Relaxed structures from a DFT study of a 3-layer stack of WS2 in AbA CaC AcA stacking; sites lettered from the bottom, anions in capitals

They can include metastable forms, forms that only their symmetry keeps from distorting, and reference structures, such as a clean host or a free molecule. Many lattices were held, and may come from another functional.

A free-standing sheet (6 S and 3 W atoms), relaxed in r2SCAN+rVV10:
9
Lattice="2.7482 -1.5867 0 2.7482 1.5867 0 0 0 30" pbc="T T F"
S 0 0 7.176
W 1.832 0 8.74
S 0 0 10.305
S 3.664 0 13.432
W 0 0 14.997
S 3.664 0 16.562
S 0 0 19.697
W 3.664 0 21.263
S 0 0 22.827

A free-standing sheet (6 S and 3 W atoms), relaxed in rev-vdW-DF2:
9
Lattice="2.7455 -1.5851 0 2.7455 1.5851 0 0 0 30" pbc="T T F"
S 0 0 7.209
W 1.83 0 8.788
S 0 0 10.367
S 3.661 0 13.418
W 0 0 14.998
S 3.661 0 16.578
S 0 0 19.634
W 3.661 0 21.214
S 0 0 22.793

A free-standing sheet (6 S and 3 W atoms), relaxed in optB86b-vdW:
9
Lattice="2.7439 -1.5842 0 2.7439 1.5842 0 0 0 30" pbc="T T F"
S 0 0 7.189
W 1.829 0 8.768
S 0 0 10.348
S 3.659 0 13.417
W 0 0 14.997
S 3.659 0 16.578
S 0 0 19.654
W 3.659 0 21.235
S 0 0 22.814

A free-standing sheet (6 S and 3 W atoms), relaxed in LDA:
9
Lattice="2.7114 -1.5654 0 2.7114 1.5654 0 0 0 30" pbc="T T F"
S 0 0 7.36
W 1.808 0 8.925
S 0 0 10.491
S 3.615 0 13.432
W 0 0 14.998
S 3.615 0 16.565
S 0 0 19.51
W 3.615 0 21.077
S 0 0 22.642
